Relaxed structures: SrRhAl4Si2

In SrRhAl4Si2, every Sr atom was replaced by Ca, Ba or La. Each began in the structure of SrRhAl4Si2, and the atoms and the lattice relaxed within its symmetry.

SrRhAl4Si2 (P4/mmm), relaxed in LDA (GPAW):
{"group": "P4/mmm", "cell": {"a": 4.158, "c": 8.217}, "sites": [["Al", "4i", 0, 0.5, 0.3328], ["Rh", "1b", 0, 0, 0.5], ["Si", "2h", 0.5, 0.5, 0.1439], ["Sr", "1a", 0, 0, 0]]}

SrRhAl4Si2 (P4/mmm), relaxed in mBEEF (VASP):
{"group": "P4/mmm", "cell": {"a": 4.189, "c": 8.266}, "sites": [["Al", "4i", 0, 0.5, 0.3329], ["Rh", "1b", 0, 0, 0.5], ["Si", "2h", 0.5, 0.5, 0.1447], ["Sr", "1a", 0, 0, 0]]}

SrRhAl4Si2 (P4/mmm), relaxed in MS2 (VASP):
{"group": "P4/mmm", "cell": {"a": 4.191, "c": 8.282}, "sites": [["Al", "4i", 0, 0.5, 0.3319], ["Rh", "1b", 0, 0, 0.5], ["Si", "2h", 0.5, 0.5, 0.1439], ["Sr", "1a", 0, 0, 0]]}

SrRhAl4Si2 (P4/mmm), relaxed in HSE12s (our DFT code):
{"group": "P4/mmm", "cell": {"a": 4.189, "c": 8.287}, "sites": [["Al", "4i", 0, 0.5, 0.3338], ["Rh", "1b", 0, 0, 0.5], ["Si", "2h", 0.5, 0.5, 0.1434], ["Sr", "1a", 0, 0, 0]]}

SrRhAl4Si2 (P4/mmm), relaxed in rev-vdW-DF2 (CP2K):
{"group": "P4/mmm", "cell": {"a": 4.212, "c": 8.339}, "sites": [["Al", "4i", 0, 0.5, 0.3331], ["Rh", "1b", 0, 0, 0.5], ["Si", "2h", 0.5, 0.5, 0.144], ["Sr", "1a", 0, 0, 0]]}

CaRhAl4Si2 (P4/mmm), relaxed in MS2 (VASP):
{"group": "P4/mmm", "cell": {"a": 4.109, "c": 8.373}, "sites": [["Al", "4i", 0, 0.5, 0.3296], ["Ca", "1a", 0, 0, 0], ["Rh", "1b", 0, 0, 0.5], ["Si", "2h", 0.5, 0.5, 0.1403]]}

CaRhAl4Si2 (P4/mmm), relaxed in HSE12s (our DFT code):
{"group": "P4/mmm", "cell": {"a": 4.111, "c": 8.364}, "sites": [["Al", "4i", 0, 0.5, 0.3316], ["Ca", "1a", 0, 0, 0], ["Rh", "1b", 0, 0, 0.5], ["Si", "2h", 0.5, 0.5, 0.1405]]}

CaRhAl4Si2 (P4/mmm), relaxed in HSE06 (our DFT code):
{"group": "P4/mmm", "cell": {"a": 4.116, "c": 8.374}, "sites": [["Al", "4i", 0, 0.5, 0.3314], ["Ca", "1a", 0, 0, 0], ["Rh", "1b", 0, 0, 0.5], ["Si", "2h", 0.5, 0.5, 0.1404]]}

BaRhAl4Si2 (P4/mmm), relaxed in PBEsol (our DFT code):
{"group": "P4/mmm", "cell": {"a": 4.259, "c": 8.239}, "sites": [["Al", "4i", 0, 0.5, 0.3348], ["Ba", "1a", 0, 0, 0], ["Rh", "1b", 0, 0, 0.5], ["Si", "2h", 0.5, 0.5, 0.1472]]}

BaRhAl4Si2 (P4/mmm), relaxed in MS2 (VASP):
{"group": "P4/mmm", "cell": {"a": 4.272, "c": 8.219}, "sites": [["Al", "4i", 0, 0.5, 0.3337], ["Ba", "1a", 0, 0, 0], ["Rh", "1b", 0, 0, 0.5], ["Si", "2h", 0.5, 0.5, 0.1474]]}

BaRhAl4Si2 (P4/mmm), relaxed in HSE12s (our DFT code):
{"group": "P4/mmm", "cell": {"a": 4.267, "c": 8.262}, "sites": [["Al", "4i", 0, 0.5, 0.3357], ["Ba", "1a", 0, 0, 0], ["Rh", "1b", 0, 0, 0.5], ["Si", "2h", 0.5, 0.5, 0.1471]]}

BaRhAl4Si2 (P4/mmm), relaxed in HSE06 (our DFT code):
{"group": "P4/mmm", "cell": {"a": 4.272, "c": 8.273}, "sites": [["Al", "4i", 0, 0.5, 0.3356], ["Ba", "1a", 0, 0, 0], ["Rh", "1b", 0, 0, 0.5], ["Si", "2h", 0.5, 0.5, 0.147]]}

BaRhAl4Si2 (P4/mmm), relaxed in rev-vdW-DF2 (CP2K):
{"group": "P4/mmm", "cell": {"a": 4.304, "c": 8.3}, "sites": [["Al", "4i", 0, 0.5, 0.3353], ["Ba", "1a", 0, 0, 0], ["Rh", "1b", 0, 0, 0.5], ["Si", "2h", 0.5, 0.5, 0.1482]]}

LaRhAl4Si2 (P4/mmm), relaxed in mBEEF (VASP):
{"group": "P4/mmm", "cell": {"a": 4.234, "c": 7.947}, "sites": [["Al", "4i", 0, 0.5, 0.332], ["La", "1a", 0, 0, 0], ["Rh", "1b", 0, 0, 0.5], ["Si", "2h", 0.5, 0.5, 0.1444]]}

LaRhAl4Si2 (P4/mmm), relaxed in MS2 (VASP):
{"group": "P4/mmm", "cell": {"a": 4.242, "c": 7.959}, "sites": [["Al", "4i", 0, 0.5, 0.3314], ["La", "1a", 0, 0, 0], ["Rh", "1b", 0, 0, 0.5], ["Si", "2h", 0.5, 0.5, 0.1442]]}

LaRhAl4Si2 (P4/mmm), relaxed in HSE12s (our DFT code):
{"group": "P4/mmm", "cell": {"a": 4.24, "c": 7.995}, "sites": [["Al", "4i", 0, 0.5, 0.334], ["La", "1a", 0, 0, 0], ["Rh", "1b", 0, 0, 0.5], ["Si", "2h", 0.5, 0.5, 0.1444]]}

CaRhAl4Si2 (P4/mmm), held on the lattice of SrRhAl4Si2, relaxed in r2SCAN (our DFT code):
{"group": "P4/mmm", "cell": {"a": 4.202, "c": 8.319}, "sites": [["Al", "4i", 0, 0.5, 0.3331], ["Ca", "1a", 0, 0, 0], ["Rh", "1b", 0, 0, 0.5], ["Si", "2h", 0.5, 0.5, 0.1422]]}

CaRhAl4Si2 (P4/mmm), held on the lattice of SrRhAl4Si2, relaxed in PBEsol (our DFT code):
{"group": "P4/mmm", "cell": {"a": 4.182, "c": 8.283}, "sites": [["Al", "4i", 0, 0.5, 0.3321], ["Ca", "1a", 0, 0, 0], ["Rh", "1b", 0, 0, 0.5], ["Si", "2h", 0.5, 0.5, 0.1419]]}

CaRhAl4Si2 (P4/mmm), held on the lattice of SrRhAl4Si2, relaxed in MS2 (VASP):
{"group": "P4/mmm", "cell": {"a": 4.191, "c": 8.281}, "sites": [["Al", "4i", 0, 0.5, 0.3305], ["Ca", "1a", 0, 0, 0], ["Rh", "1b", 0, 0, 0.5], ["Si", "2h", 0.5, 0.5, 0.1418]]}

CaRhAl4Si2 (P4/mmm), held on the lattice of SrRhAl4Si2, relaxed in HSE12s (our DFT code):
{"group": "P4/mmm", "cell": {"a": 4.188, "c": 8.288}, "sites": [["Al", "4i", 0, 0.5, 0.3327], ["Ca", "1a", 0, 0, 0], ["Rh", "1b", 0, 0, 0.5], ["Si", "2h", 0.5, 0.5, 0.1417]]}

CaRhAl4Si2 (P4/mmm), held on the lattice of SrRhAl4Si2, relaxed in HSE06 (our DFT code):
{"group": "P4/mmm", "cell": {"a": 4.195, "c": 8.3}, "sites": [["Al", "4i", 0, 0.5, 0.3326], ["Ca", "1a", 0, 0, 0], ["Rh", "1b", 0, 0, 0.5], ["Si", "2h", 0.5, 0.5, 0.1416]]}
